Relaxed surfaces of TeCoSb4Ni4 (P3m1)

Miller indices refer to the conventional cell with roughly a = 4.0 Å, c = 26.0 Å. A slab's termination, or an adsorbate's site, needn't be the most stable one. Unless it was free, the lattice is the bulk crystal's, which may come from another functional.

A (0001) slab (2 Co, 8 Ni, 8 Sb and 2 Te atoms), relaxed in r2SCAN with the first 10 atoms held:
20
Lattice="3.9793 0 0 -1.9897 3.4462 0 0 0 37.2242" pbc="T T F"
Te 0 2.297 5.876
Co 0 0 7.138
Sb 1.99 1.149 8.275
Ni 0 0 9.662
Sb 0 2.297 10.871
Ni 0 0 12.16
Sb 1.99 1.149 13.385
Ni 0 0 14.699
Ni 1.99 1.149 16.124
Sb 0 2.297 16.053
Ni 0 0 17.474
Sb 1.99 1.149 18.779
Ni 0 0 20.02
Sb 0 2.297 21.324
Ni 0 0 22.552
Sb 1.99 1.149 23.837
Ni 0 0 25.073
Sb 0 2.297 26.449
Co 0 0 27.591
Te 1.99 1.149 28.853

A (0001) slab with H added as an adsorbate (6 Co, 1 H, 24 Ni, 24 Sb and 6 Te atoms), relaxed in r2SCAN with the first 30 atoms held:
61
Lattice="0 6.8924 0 -5.969 3.4462 0 0 0 37.2242" pbc="T T F"
Te -1.99 1.149 5.873
Te -3.979 4.595 5.873
Te 0 4.595 5.873
Co 0 0 7.135
Co -1.99 3.446 7.135
Co -3.979 6.892 7.135
Sb -3.979 2.297 8.278
Sb 0 2.297 8.278
Sb -1.99 5.744 8.278
Ni 0 0 9.653
Ni -1.99 3.446 9.653
Ni -3.979 6.892 9.653
Sb -1.99 1.149 10.897
Sb -3.979 4.595 10.897
Sb 0 4.595 10.897
Ni 0 0 12.173
Ni -1.99 3.446 12.173
Ni -3.979 6.892 12.173
Sb -3.979 2.297 13.402
Sb 0 2.297 13.402
Sb -1.99 5.744 13.402
Ni 0 0 14.709
Ni -1.99 3.446 14.709
Ni -3.979 6.892 14.709
Sb -1.99 1.149 15.946
Sb -3.979 4.595 15.946
Sb 0 4.595 15.946
Ni 0 0 17.252
Ni -1.99 3.446 17.252
Ni -3.979 6.892 17.252
Ni -1.989 1.148 18.595
Ni -3.981 4.594 18.594
Ni -0.001 4.597 18.594
Sb -3.979 2.297 18.662
Sb -0.001 2.299 18.663
Sb -1.991 5.743 18.662
Ni -0.001 0 20.028
Ni -1.991 3.447 20.024
Ni -3.981 6.893 20.024
Sb -3.982 4.594 21.345
Sb -0.002 4.596 21.345
Sb -1.99 8.041 21.345
Ni -1.991 3.446 22.564
Ni -3.981 6.893 22.564
Ni -0.002 6.893 22.576
Sb -0.002 2.298 23.87
Sb -1.992 5.744 23.87
Sb -3.981 9.19 23.87
Ni -1.991 3.447 25.068
Ni -3.982 6.892 25.068
Ni -0.002 6.893 25.114
Sb -4.004 4.582 26.437
Sb -0.003 4.621 26.437
Sb -1.971 8.029 26.437
Co -1.994 3.447 27.567
Co -3.983 6.893 27.567
Co -0.003 6.894 27.787
Te -0.003 2.389 28.843
Te -2.071 5.699 28.843
Te -3.904 9.145 28.843
H -0.005 0.007 29.245

A (0001) slab with H added as an adsorbate (6 Co, 1 H, 24 Ni, 24 Sb and 6 Te atoms), relaxed in r2SCAN with the first 30 atoms held:
61
Lattice="0 6.8924 0 -5.969 3.4462 0 0 0 37.2242" pbc="T T F"
Te -3.979 2.297 5.876
Te 0 2.297 5.876
Te -1.99 5.744 5.876
Co 0 0 7.138
Co -1.99 3.446 7.138
Co -3.979 6.892 7.138
Sb -1.99 1.149 8.275
Sb -3.979 4.595 8.275
Sb 0 4.595 8.275
Ni 0 0 9.662
Ni -1.99 3.446 9.662
Ni -3.979 6.892 9.662
Sb -3.979 2.297 10.871
Sb 0 2.297 10.871
Sb -1.99 5.744 10.871
Ni 0 0 12.16
Ni -1.99 3.446 12.16
Ni -3.979 6.892 12.16
Sb -1.99 1.149 13.385
Sb -3.979 4.595 13.385
Sb 0 4.595 13.385
Ni 0 0 14.699
Ni -1.99 3.446 14.699
Ni -3.979 6.892 14.699
Ni -1.99 1.149 16.124
Sb -3.979 2.297 16.053
Sb 0 2.297 16.053
Ni -3.979 4.595 16.124
Ni 0 4.595 16.124
Sb -1.99 5.744 16.053
Ni 0 0 17.472
Ni -1.99 3.446 17.472
Ni -3.98 6.892 17.47
Sb -1.99 1.149 18.77
Sb -3.98 4.595 18.771
Sb 0 4.595 18.771
Ni 0 0 20.015
Ni -1.99 3.446 20.015
Ni -3.98 6.893 20.013
Sb -5.967 5.745 21.323
Sb -1.992 5.745 21.322
Sb -3.98 9.187 21.322
Ni 0 0 22.544
Ni -1.99 3.447 22.544
Ni -3.979 6.893 22.555
Sb -1.989 1.149 23.831
Sb -3.979 4.596 23.831
Sb 0 4.595 23.831
Ni -5.968 3.446 25.063
Ni -1.988 3.447 25.063
Ni -3.979 6.893 25.109
Sb -5.947 5.757 26.422
Sb -2.011 5.758 26.422
Sb -3.979 9.166 26.422
Co 0 0.002 27.557
Co -1.99 3.448 27.557
Co -3.98 6.894 27.772
Te -1.91 1.196 28.831
Te -3.979 4.505 28.831
Te -0.079 4.642 28.83
H -3.987 6.897 29.23

A (0001) slab with S added as an adsorbate (6 Co, 24 Ni, 1 S, 24 Sb and 6 Te atoms), relaxed in r2SCAN with the first 30 atoms held:
61
Lattice="0 6.8924 0 -5.969 3.4462 0 0 0 37.2242" pbc="T T F"
Te -1.99 1.149 5.873
Te -3.979 4.595 5.873
Te 0 4.595 5.873
Co 0 0 7.135
Co -1.99 3.446 7.135
Co -3.979 6.892 7.135
Sb -3.979 2.297 8.278
Sb 0 2.297 8.278
Sb -1.99 5.744 8.278
Ni 0 0 9.653
Ni -1.99 3.446 9.653
Ni -3.979 6.892 9.653
Sb -1.99 1.149 10.897
Sb -3.979 4.595 10.897
Sb 0 4.595 10.897
Ni 0 0 12.173
Ni -1.99 3.446 12.173
Ni -3.979 6.892 12.173
Sb -3.979 2.297 13.402
Sb 0 2.297 13.402
Sb -1.99 5.744 13.402
Ni 0 0 14.709
Ni -1.99 3.446 14.709
Ni -3.979 6.892 14.709
Sb -1.99 1.149 15.946
Sb -3.979 4.595 15.946
Sb 0 4.595 15.946
Ni 0 0 17.252
Ni -1.99 3.446 17.252
Ni -3.979 6.892 17.252
Sb -0.003 2.295 18.635
Ni -3.982 4.593 18.622
Ni -0.003 4.593 18.638
Sb -1.992 5.743 18.635
Ni -1.993 8.04 18.638
Sb -3.983 9.188 18.635
Ni -1.994 3.441 20.023
Ni -3.986 6.892 20.023
Ni -0.008 6.888 20.029
Sb -3.992 4.588 21.329
Sb -0.01 4.59 21.344
Sb -1.999 8.035 21.344
Ni -2.011 3.444 22.566
Ni -3.992 6.875 22.566
Ni -0.003 6.891 22.58
Sb -0.019 2.293 23.867
Sb -1.994 5.741 23.857
Sb -3.992 9.175 23.867
Ni -1.981 3.406 25.071
Ni -4.01 6.92 25.071
Ni -0.023 6.879 25.122
Sb -3.967 4.602 26.281
Sb -0.033 4.636 26.497
Sb -1.971 7.992 26.497
Co -2.061 3.439 27.568
Co -4.021 6.835 27.568
Co -5.783 3.554 27.732
Te -0.053 2.456 28.841
Te -3.869 9.064 28.841
Te -2.69 5.339 29.173
S -0.673 6.504 29.686

A (0001) slab with S added as an adsorbate (6 Co, 24 Ni, 1 S, 24 Sb and 6 Te atoms), relaxed in r2SCAN with the first 30 atoms held:
61
Lattice="0 6.8924 0 -5.969 3.4462 0 0 0 37.2242" pbc="T T F"
Te -3.979 2.297 5.876
Te 0 2.297 5.876
Te -1.99 5.744 5.876
Co 0 0 7.138
Co -1.99 3.446 7.138
Co -3.979 6.892 7.138
Sb -1.99 1.149 8.275
Sb -3.979 4.595 8.275
Sb 0 4.595 8.275
Ni 0 0 9.662
Ni -1.99 3.446 9.662
Ni -3.979 6.892 9.662
Sb -3.979 2.297 10.871
Sb 0 2.297 10.871
Sb -1.99 5.744 10.871
Ni 0 0 12.16
Ni -1.99 3.446 12.16
Ni -3.979 6.892 12.16
Sb -1.99 1.149 13.385
Sb -3.979 4.595 13.385
Sb 0 4.595 13.385
Ni 0 0 14.699
Ni -1.99 3.446 14.699
Ni -3.979 6.892 14.699
Ni -1.99 1.149 16.124
Sb -3.979 2.297 16.053
Sb 0 2.297 16.053
Ni -3.979 4.595 16.124
Ni 0 4.595 16.124
Sb -1.99 5.744 16.053
Ni -1.989 3.446 17.471
Ni -3.98 6.892 17.471
Ni 0 6.892 17.471
Sb -3.979 4.594 18.772
Sb 0 4.595 18.772
Sb -1.99 8.04 18.772
Ni -1.993 3.445 20.015
Ni -3.976 6.892 20.015
Ni 0 6.887 20.017
Sb 0 2.291 21.308
Sb -1.987 5.743 21.326
Sb -3.982 9.189 21.326
Ni -1.978 3.436 22.546
Ni -3.991 6.882 22.546
Ni 0 0.013 22.56
Sb -3.973 4.589 23.831
Sb 0 4.606 23.822
Sb -1.996 8.035 23.831
Ni -2.031 3.448 25.067
Ni -3.938 6.894 25.067
Ni 0 6.882 25.122
Sb 0 2.327 26.264
Sb -1.941 5.749 26.481
Sb -4.028 9.195 26.481
Co -1.961 3.395 27.558
Co -4.008 6.841 27.558
Co 0 0.229 27.722
Te -3.818 4.642 28.83
Te -2.151 8.088 28.83
Te 0 3.802 29.162
S 0 6.131 29.678

A (0001) slab (6 Co, 24 Ni, 24 Sb and 6 Te atoms), relaxed in r2SCAN with the first 30 atoms held:
60
Lattice="0 6.8924 0 -5.969 3.4462 0 0 0 37.2242" pbc="T T F"
Te -3.979 2.297 5.876
Te 0 2.297 5.876
Te -1.99 5.744 5.876
Co 0 0 7.138
Co -1.99 3.446 7.138
Co -3.979 6.892 7.138
Sb -1.99 1.149 8.275
Sb -3.979 4.595 8.275
Sb 0 4.595 8.275
Ni 0 0 9.662
Ni -1.99 3.446 9.662
Ni -3.979 6.892 9.662
Sb -3.979 2.297 10.871
Sb 0 2.297 10.871
Sb -1.99 5.744 10.871
Ni 0 0 12.16
Ni -1.99 3.446 12.16
Ni -3.979 6.892 12.16
Sb -1.99 1.149 13.385
Sb -3.979 4.595 13.385
Sb 0 4.595 13.385
Ni 0 0 14.699
Ni -1.99 3.446 14.699
Ni -3.979 6.892 14.699
Ni -1.99 1.149 16.124
Sb -3.979 2.297 16.053
Sb 0 2.297 16.053
Ni -3.979 4.595 16.124
Ni 0 4.595 16.124
Sb -1.99 5.744 16.053
Ni -1.99 3.445 17.471
Ni -3.979 6.892 17.471
Ni 0 6.892 17.471
Sb -3.979 4.591 18.771
Sb 0 4.591 18.771
Sb -1.99 8.037 18.771
Ni -1.99 3.439 20.017
Ni -3.979 6.886 20.017
Ni 0 6.886 20.017
Sb 0 2.29 21.324
Sb -1.99 5.736 21.324
Sb -3.979 9.182 21.324
Ni -1.99 3.438 22.55
Ni -3.979 6.884 22.55
Ni 0 6.884 22.55
Sb -3.979 4.586 23.831
Sb 0 4.585 23.83
Sb -1.99 8.032 23.831
Ni -1.99 3.436 25.073
Ni -3.979 6.882 25.073
Ni 0 6.882 25.073
Sb 0 2.285 26.44
Sb -1.989 5.732 26.44
Sb -3.98 9.179 26.44
Co -1.988 3.433 27.589
Co -3.981 6.88 27.589
Co 0 6.881 27.593
Te -3.979 4.583 28.847
Te 0 4.582 28.848
Te -1.99 8.029 28.847
